Relaxed structures: Pnma NdRhO3(001) on P21/c Ba2Bi2O5(100)

1 cell of NdRhO3(001) on 1 of Ba2Bi2O5(100), with [100] along [001]; the film is strained by +4.2% and −2.9% in the plane and −1.6% along its normal. The learned potential PET-MAD placed the film on the substrate, for up to three pairs of terminations. DFT then relaxed up to 6 Å on each side of the interface, with the rest of the substrate held and the rest of the film rigid, and the same atoms of each slab alone.

The interface (12 Ba, 12 Bi, 18 Nd, 84 O and 18 Rh atoms), relaxed in r2SCAN+rVV10:
144
Lattice="6.07 0 0 0 7.5427 0 0 0 60.48" pbc="T T F"
O 1.804 7.068 7.712
Bi 3.827 6.725 8.115
Bi 0.98 4.936 8.266
O 2.829 5.273 9.38
O 3.885 0.668 9.533
O 0.858 3.203 9.546
O 5.747 5.824 9.629
Ba 1.096 0.698 9.903
Ba 4.251 3.17 10.039
Ba 1.201 4.37 11.889
Ba 4.249 6.971 11.854
O 5.733 1.786 12.269
O 2.713 2.034 12.307
O 4.399 4.449 12.314
O 1.421 6.91 12.259
Bi 1.514 0.923 13.622
Bi 4.549 2.849 13.622
O 3.368 0 14.538
O 0.333 3.771 14.538
Bi 2.187 4.694 15.455
Bi 5.221 6.62 15.455
O 5.338 0.665 16.778
O 2.303 3.107 16.778
O 4.019 5.541 16.796
O 0.984 5.773 16.796
Ba 2.496 0.582 17.183
Ba 5.531 3.19 17.183
Ba 2.555 4.353 19.108
Ba 5.59 6.961 19.108
O 1.033 1.77 19.494
O 4.068 2.001 19.494
O 5.784 4.436 19.513
O 2.748 6.878 19.513
Bi 2.865 0.923 20.836
Bi 5.9 2.849 20.836
O 4.719 0 21.752
O 1.684 3.771 21.752
Bi 3.538 4.694 22.669
Bi 0.503 6.62 22.669
O 0.597 0.623 24.035
O 3.68 3.111 23.977
O 5.359 5.54 23.982
O 2.338 5.771 24.011
Ba 3.837 0.577 24.331
Ba 0.799 3.174 24.38
Ba 3.852 4.383 26.359
Ba 0.828 6.951 26.403
O 2.388 1.697 26.531
O 0.98 4.446 26.623
O 5.281 2.073 26.767
O 4.224 6.872 26.773
Bi 3.873 1.01 27.859
Bi 1.022 2.996 28.108
O 2.913 4.052 28.976
O 6.004 4.367 29.648
O 5.859 1.078 29.687
O 1.531 6.567 29.84
Rh 1.614 0.849 30.613
Nd 4.322 2.845 30.554
Rh 1.74 4.67 30.574
Nd 5.335 6.511 30.678
O 2 2.779 31.234
O 3.593 0.533 31.49
O 3.628 5.081 31.529
O 0.547 0.561 32.332
O 0.554 5.171 32.278
O 5.104 2.866 32.67
Nd 2.289 6.605 33.049
Rh 4.797 0.949 33.206
Rh 4.814 4.767 33.244
Nd 1.283 2.86 33.408
O 4.526 6.634 33.868
O 2.961 1.334 34.156
O 2.966 4.373 34.159
O 5.998 1.341 34.908
O 6.008 4.382 34.929
O 1.487 6.631 35.242
Nd 4.317 2.859 35.678
Rh 1.776 0.975 35.857
Rh 1.778 4.745 35.856
Nd 5.308 6.63 36.034
O 2.067 2.86 36.47
O 3.631 0.664 36.785
O 3.635 5.055 36.781
O 0.594 0.659 37.555
O 0.603 5.055 37.56
O 5.103 2.86 37.871
Nd 2.274 6.631 38.306
Rh 4.814 0.972 38.485
Rh 4.812 4.748 38.485
Nd 1.282 2.858 38.662
O 4.522 6.631 39.1
O 2.957 1.285 39.411
O 2.958 4.434 39.41
O 5.99 1.284 40.187
O 5.995 4.433 40.184
O 1.487 6.631 40.498
Nd 4.317 2.859 40.934
Rh 1.776 0.975 41.113
Rh 1.778 4.745 41.112
Nd 5.308 6.63 41.29
O 2.067 2.86 41.726
O 3.631 0.664 42.041
O 3.635 5.055 42.037
O 0.594 0.659 42.811
O 0.603 5.055 42.816
O 5.103 2.86 43.127
Nd 2.274 6.631 43.562
Rh 4.814 0.972 43.741
Rh 4.812 4.748 43.74
Nd 1.282 2.858 43.917
O 4.522 6.631 44.356
O 2.957 1.285 44.667
O 2.958 4.434 44.666
O 5.99 1.284 45.443
O 5.995 4.433 45.44
O 1.487 6.631 45.753
Nd 4.317 2.859 46.19
Rh 1.776 0.975 46.369
Rh 1.778 4.745 46.367
Nd 5.308 6.63 46.546
O 2.067 2.86 46.982
O 3.631 0.664 47.297
O 3.635 5.055 47.292
O 0.617 0.623 48.084
O 0.623 5.094 48.085
O 5.092 2.86 48.416
Nd 2.225 6.63 48.943
Rh 4.832 0.983 49.053
Rh 4.831 4.735 49.052
Nd 1.277 2.86 49.218
O 4.527 6.63 49.655
O 3.034 1.377 49.932
O 3.042 4.333 49.938
O 6.003 1.294 50.775
O 6.005 4.422 50.776
O 1.44 6.629 51.381
Rh 1.911 0.977 51.584
Rh 1.907 4.74 51.587
Nd 4.346 2.86 51.742
Nd 5.042 6.631 51.902
O 1.896 2.858 52.136
O 3.632 0.777 52.57
O 3.63 4.945 52.568

The strained slab of Pnma NdRhO3(001) alone (18 Nd, 54 O and 18 Rh atoms), relaxed in r2SCAN+rVV10:
90
Lattice="6.07 0 0 0 7.5427 0 0 0 36" pbc="T T F"
O 5.875 1.176 6.727
O 5.876 4.525 6.726
O 1.487 6.622 7.04
Nd 4.468 2.85 7.323
Nd 5.245 6.622 7.58
Rh 1.56 0.955 7.657
Rh 1.56 4.746 7.656
O 2.081 2.85 7.851
O 3.54 0.605 8.439
O 3.541 5.094 8.438
O 0.498 0.54 9.303
O 0.502 5.153 9.305
O 5.068 2.849 9.492
Nd 2.269 6.621 9.962
Rh 4.751 0.958 10.122
Rh 4.752 4.741 10.122
Nd 1.268 2.849 10.238
O 4.489 6.62 10.779
O 2.91 1.344 11.059
O 2.911 4.354 11.058
O 5.98 1.364 11.807
O 5.98 4.335 11.808
O 1.446 6.621 12.146
Nd 4.276 2.849 12.583
Rh 1.735 0.965 12.762
Rh 1.737 4.735 12.76
Nd 5.267 6.62 12.939
O 2.026 2.85 13.375
O 3.59 0.654 13.69
O 3.594 5.045 13.685
O 0.553 0.649 14.46
O 0.562 5.045 14.464
O 5.062 2.85 14.776
Nd 2.233 6.621 15.211
Rh 4.773 0.962 15.389
Rh 4.771 4.738 15.389
Nd 1.241 2.848 15.566
O 4.481 6.621 16.005
O 2.916 1.275 16.316
O 2.917 4.424 16.314
O 5.949 1.274 17.091
O 5.954 4.423 17.089
O 1.446 6.621 17.402
Nd 4.276 2.849 17.838
Rh 1.735 0.965 18.017
Rh 1.737 4.735 18.016
Nd 5.267 6.62 18.194
O 2.026 2.85 18.631
O 3.59 0.654 18.945
O 3.594 5.045 18.941
O 0.553 0.649 19.716
O 0.562 5.045 19.72
O 5.062 2.85 20.031
Nd 2.233 6.621 20.466
Rh 4.773 0.962 20.645
Rh 4.771 4.738 20.645
Nd 1.241 2.848 20.822
O 4.481 6.621 21.26
O 2.916 1.275 21.571
O 2.917 4.424 21.57
O 5.949 1.274 22.347
O 5.954 4.423 22.345
O 1.446 6.621 22.658
Nd 4.276 2.849 23.094
Rh 1.735 0.965 23.273
Rh 1.737 4.735 23.272
Nd 5.267 6.62 23.45
O 2.026 2.85 23.886
O 3.59 0.654 24.201
O 3.594 5.045 24.197
O 0.576 0.613 24.988
O 0.582 5.085 24.989
O 5.051 2.85 25.32
Nd 2.184 6.62 25.847
Rh 4.791 0.973 25.957
Rh 4.79 4.725 25.956
Nd 1.236 2.85 26.122
O 4.486 6.62 26.56
O 2.993 1.367 26.837
O 3.001 4.323 26.842
O 5.962 1.284 27.68
O 5.965 4.412 27.681
O 1.399 6.619 28.285
Rh 1.87 0.967 28.488
Rh 1.866 4.73 28.491
Nd 4.305 2.85 28.646
Nd 5.001 6.622 28.806
O 1.855 2.848 29.04
O 3.591 0.767 29.474
O 3.589 4.935 29.472
